Relaxed structures from a DFT study of the N-terminated rock-salt TaN(111) / CsCl-type RuAl(110) junction

They can include metastable forms and reference structures, such as a clean host or a free molecule. Learned potentials proposed many of the starting structures, and made any amorphous part.

The stack (39 Al, 48 N, 39 Ru and 48 Ta atoms), relaxed in r2SCAN under constraints:
174
Lattice="6.0919 0 0 0 16.5144 0 0 0 32" pbc="T T F"
Ta 1.523 0.678 6.5
Ta 4.569 0.678 6.5
Ta 0 3.43 6.5
Ta 3.046 3.43 6.5
Ta 1.523 6.182 6.5
Ta 4.569 6.182 6.5
Ta 0 8.935 6.5
Ta 3.046 8.935 6.5
Ta 1.523 11.687 6.5
Ta 4.569 11.687 6.5
Ta 0 14.44 6.5
Ta 3.046 14.44 6.5
N 0 1.625 7.767
N 3.046 1.625 7.767
N 1.523 4.377 7.767
N 4.569 4.377 7.767
N 0 7.13 7.767
N 3.046 7.13 7.767
N 1.523 9.882 7.767
N 4.569 9.882 7.767
N 0 12.635 7.767
N 3.046 12.635 7.767
N 1.523 15.387 7.767
N 4.569 15.387 7.767
Ta 1.523 2.573 9.034
Ta 4.569 2.573 9.034
Ta 0 5.325 9.034
Ta 3.046 5.325 9.034
Ta 1.523 8.077 9.034
Ta 4.569 8.077 9.034
Ta 0 10.83 9.034
Ta 3.046 10.83 9.034
Ta 1.523 13.582 9.034
Ta 4.569 13.582 9.034
Ta 0 16.335 9.034
Ta 3.046 16.335 9.034
N 4.567 0.797 10.206
N 3.064 14.647 10.235
N 1.512 0.837 10.312
N 0.021 3.513 10.289
N 3.027 3.499 10.293
N 1.519 6.08 10.328
N 0.018 9.157 10.3
N 3.028 9.158 10.3
N 1.527 11.575 10.323
N 4.553 11.613 10.323
N 6.087 14.719 10.329
N 4.567 5.966 10.352
Ta 3.1 7.225 11.334
Ta 6.021 7.228 11.336
Ta 0.005 12.78 11.321
Ta 3.012 12.786 11.36
Ta 4.474 15.653 11.644
Ta 3.132 1.65 11.706
Ta 5.982 1.674 11.686
Ta 4.575 4.201 11.744
Ta 1.638 15.573 11.672
Ta 1.522 4.267 11.772
Ta 1.522 9.869 11.804
Ta 4.572 9.855 11.758
N 1.516 13.536 12.636
N 4.565 13.631 12.601
N 3.104 5.397 12.707
N 6.031 5.397 12.709
N 1.518 7.846 12.706
N 4.562 7.847 12.789
N 3.06 11.053 12.825
N 6.079 11.059 12.825
N 1.517 2.392 13.016
N 6.089 16.49 13.013
N 3.067 0.062 13.156
N 4.57 2.393 13.181
Ta 0.018 14.492 13.822
Ta 3.027 14.524 13.845
Ta 1.521 6.051 14.027
Ta 3.034 8.899 13.969
Ta 6.089 8.902 13.967
Ta 0.019 3.606 14.147
Ta 3.034 3.606 14.149
Ta 4.567 6.072 14.23
Ta 1.518 11.53 14.413
Ta 4.567 11.557 14.399
Ta 1.533 0.672 14.609
Ta 4.562 0.67 14.682
N 0.002 12.782 14.911
N 3.037 12.772 14.899
N 0.039 7.085 15.061
N 2.999 7.084 15.063
N 1.501 15.168 15.114
N 4.586 15.15 15.081
N 4.559 9.633 15.206
N 1.513 9.565 15.273
N 0.021 1.931 15.484
N 3.017 1.943 15.499
N 1.527 4.444 15.536
N 4.574 4.359 15.501
Al 1.534 2.648 16.79
Al 4.59 2.663 16.818
Ru 0.003 12.374 16.85
Ru 3.067 12.381 16.846
Ru 0.041 0.261 16.857
Ru 3.058 0.27 16.865
Al 1.547 5.914 16.937
Ru 0.041 8.015 16.865
Ru 3.061 8.012 16.869
Al 1.54 14.518 16.917
Al 4.59 14.549 16.901
Ru 4.592 5.786 17
Al 4.586 10.299 17.01
Al 1.539 10.352 17.033
Ru 0.023 2.196 18.842
Ru 3.064 2.193 18.845
Ru 0.017 14.55 18.888
Ru 3.069 14.556 18.885
Al 1.539 0.088 19.034
Al 4.595 0.09 19.022
Ru 0.02 6.187 18.976
Ru 3.073 6.185 18.972
Al 1.547 8.26 18.985
Al 4.595 8.263 18.973
Ru 0.017 10.301 18.981
Ru 3.07 10.3 18.978
Al 1.542 12.43 19
Al 4.586 12.425 19.003
Al 4.59 4.173 19.111
Al 1.545 4.165 19.171
Ru 0.019 0.06 21.097
Ru 3.068 0.06 21.096
Al 1.543 2.115 21.075
Al 4.59 2.116 21.064
Ru 0.017 4.167 21.131
Ru 3.073 4.167 21.131
Al 4.59 6.224 21.137
Ru 0.019 8.271 21.093
Ru 3.071 8.272 21.091
Al 1.545 10.353 21.101
Al 4.589 10.36 21.107
Ru 0.023 12.436 21.085
Ru 3.063 12.437 21.085
Al 1.544 14.505 21.054
Al 4.589 14.502 21.055
Al 1.545 6.227 21.157
Al 1.544 0.04 23.194
Al 4.59 0.04 23.194
Ru 0.021 2.104 23.194
Ru 3.067 2.104 23.194
Al 1.544 4.168 23.194
Al 4.59 4.168 23.194
Ru 0.021 6.233 23.194
Ru 3.067 6.233 23.194
Al 1.544 8.297 23.194
Al 4.59 8.297 23.194
Ru 0.021 10.361 23.194
Ru 3.067 10.361 23.194
Al 1.544 12.426 23.194
Al 4.59 12.426 23.194
Ru 0.021 14.49 23.194
Ru 3.067 14.49 23.194
Ru 0.021 0.04 25.3
Ru 3.067 0.04 25.3
Al 1.544 2.104 25.3
Al 4.59 2.104 25.3
Ru 0.021 4.168 25.3
Ru 3.067 4.168 25.3
Al 1.544 6.233 25.3
Al 4.59 6.233 25.3
Ru 0.021 8.297 25.3
Ru 3.067 8.297 25.3
Al 1.544 10.361 25.3
Al 4.59 10.361 25.3
Ru 0.021 12.426 25.3
Ru 3.067 12.426 25.3
Al 1.544 14.49 25.3
Al 4.59 14.49 25.3

One of the parted halves (48 N and 48 Ta atoms), relaxed in r2SCAN with the first 36 atoms held:
96
Lattice="6.0919 0 0 0 16.5144 0 0 0 32" pbc="T T F"
Ta 1.523 0.678 6.5
Ta 4.569 0.678 6.5
Ta 0 3.43 6.5
Ta 3.046 3.43 6.5
Ta 1.523 6.182 6.5
Ta 4.569 6.182 6.5
Ta 0 8.935 6.5
Ta 3.046 8.935 6.5
Ta 1.523 11.687 6.5
Ta 4.569 11.687 6.5
Ta 0 14.44 6.5
Ta 3.046 14.44 6.5
N 0 1.625 7.767
N 3.046 1.625 7.767
N 1.523 4.377 7.767
N 4.569 4.377 7.767
N 0 7.13 7.767
N 3.046 7.13 7.767
N 1.523 9.882 7.767
N 4.569 9.882 7.767
N 0 12.635 7.767
N 3.046 12.635 7.767
N 1.523 15.387 7.767
N 4.569 15.387 7.767
Ta 1.523 2.573 9.034
Ta 4.569 2.573 9.034
Ta 0 5.325 9.034
Ta 3.046 5.325 9.034
Ta 1.523 8.077 9.034
Ta 4.569 8.077 9.034
Ta 0 10.83 9.034
Ta 3.046 10.83 9.034
Ta 1.523 13.582 9.034
Ta 4.569 13.582 9.034
Ta 0 16.335 9.034
Ta 3.046 16.335 9.034
N 1.517 6.319 10.224
N 4.681 11.851 10.238
N 0.003 14.569 10.217
N 4.565 0.528 10.326
N 1.512 0.633 10.338
N 0.111 3.621 10.279
N 2.922 3.613 10.269
N 4.571 6.325 10.323
N 3.049 8.788 10.326
N 6.089 8.883 10.336
N 1.424 11.895 10.295
N 3.025 14.583 10.326
Ta 3.108 1.743 11.381
Ta 5.993 1.766 11.376
Ta 1.599 10.018 11.367
Ta 4.492 10.008 11.39
Ta 4.548 4.361 11.487
Ta 3.102 12.622 11.496
Ta 1.525 4.63 11.649
Ta 6.033 12.869 11.632
Ta 0.049 7.047 11.712
Ta 2.984 7.022 11.713
Ta 1.436 15.316 11.717
Ta 4.618 15.278 11.705
N 1.518 2.628 12.724
N 4.556 8.209 12.749
N 6.073 10.887 12.723
N 4.55 2.605 12.778
N 1.524 8.232 12.775
N 3.054 10.865 12.779
N 3.041 16.453 12.75
N 6.055 16.498 12.783
N 5.932 5.186 12.934
N 1.648 13.447 12.904
N 3.196 5.176 12.954
N 4.397 13.443 12.976
Ta 1.521 6.167 13.999
Ta 6.065 14.434 13.996
Ta 1.486 0.456 14.225
Ta 0.013 8.713 14.23
Ta 3.013 8.731 14.243
Ta 1.453 11.595 14.244
Ta 4.575 0.481 14.251
Ta 0.037 3.333 14.262
Ta 3.013 3.306 14.286
Ta 4.569 11.557 14.306
Ta 4.56 5.95 14.442
Ta 3.026 14.212 14.444
N 1.506 9.838 15.048
N 3.022 1.541 15.054
N 6.084 1.575 15.062
N 1.523 4.28 15.075
N 4.566 9.793 15.062
N 6.067 12.537 15.07
N 4.564 4.183 15.225
N 3.091 7.063 15.164
N 6.034 7.057 15.163
N 3.02 12.446 15.222
N 1.55 15.313 15.163
N 4.493 15.322 15.168

One of the parted halves (40 Al and 40 Ru atoms), relaxed in r2SCAN with the first 32 atoms held:
80
Lattice="6.0919 0 0 0 16.5144 0 0 0 32" pbc="T T F"
Ru 0.76 2.048 23.321
Ru 3.806 2.048 23.321
Al 2.283 4.112 23.321
Al 5.329 4.112 23.321
Ru 0.76 6.176 23.321
Ru 3.806 6.176 23.321
Al 2.283 8.241 23.321
Al 5.329 8.241 23.321
Ru 0.76 10.305 23.321
Ru 3.806 10.305 23.321
Al 2.283 12.369 23.321
Al 5.329 12.369 23.321
Ru 0.76 14.434 23.321
Ru 3.806 14.434 23.321
Al 2.283 16.498 23.321
Al 5.329 16.498 23.321
Al 2.283 2.048 25.427
Al 5.329 2.048 25.427
Ru 0.76 4.112 25.427
Ru 3.806 4.112 25.427
Al 2.283 6.176 25.427
Al 5.329 6.176 25.427
Ru 0.76 8.241 25.427
Ru 3.806 8.241 25.427
Al 2.283 10.305 25.427
Al 5.329 10.305 25.427
Ru 0.76 12.369 25.427
Ru 3.806 12.369 25.427
Al 2.283 14.434 25.427
Al 5.329 14.434 25.427
Ru 0.76 16.498 25.427
Ru 3.806 16.498 25.427
Ru 0.76 4.114 17.03
Ru 3.806 4.114 17.033
Ru 0.76 8.242 17.033
Ru 3.806 8.242 17.03
Ru 0.76 12.371 17.03
Ru 3.806 12.371 17.033
Ru 0.76 16.499 17.032
Ru 3.806 16.499 17.031
Al 2.283 2.049 17.069
Al 5.328 2.05 17.069
Al 2.283 6.178 17.069
Al 5.329 6.178 17.069
Al 2.283 10.306 17.069
Al 5.329 10.306 17.069
Al 2.283 14.435 17.069
Al 5.329 14.435 17.069
Al 2.282 4.113 19.114
Al 5.33 4.113 19.114
Al 2.284 8.242 19.114
Al 5.327 8.242 19.114
Al 2.282 12.371 19.114
Al 5.33 12.371 19.114
Al 2.284 16.499 19.114
Al 5.328 16.499 19.114
Ru 0.76 2.048 19.151
Ru 3.806 2.049 19.152
Ru 0.76 6.179 19.152
Ru 3.806 6.177 19.152
Ru 0.76 10.305 19.151
Ru 3.806 10.308 19.151
Ru 0.76 14.436 19.151
Ru 3.806 14.434 19.151
Al 2.283 2.048 21.237
Al 5.329 2.048 21.237
Ru 0.76 4.113 21.222
Ru 3.806 4.113 21.223
Al 2.283 6.177 21.237
Al 5.329 6.177 21.237
Ru 0.76 8.241 21.223
Ru 3.806 8.242 21.222
Al 2.283 10.306 21.237
Al 5.329 10.306 21.237
Ru 0.76 12.37 21.222
Ru 3.806 12.37 21.222
Al 2.283 14.434 21.237
Al 5.329 14.434 21.237
Ru 0.76 16.498 21.222
Ru 3.806 16.498 21.222
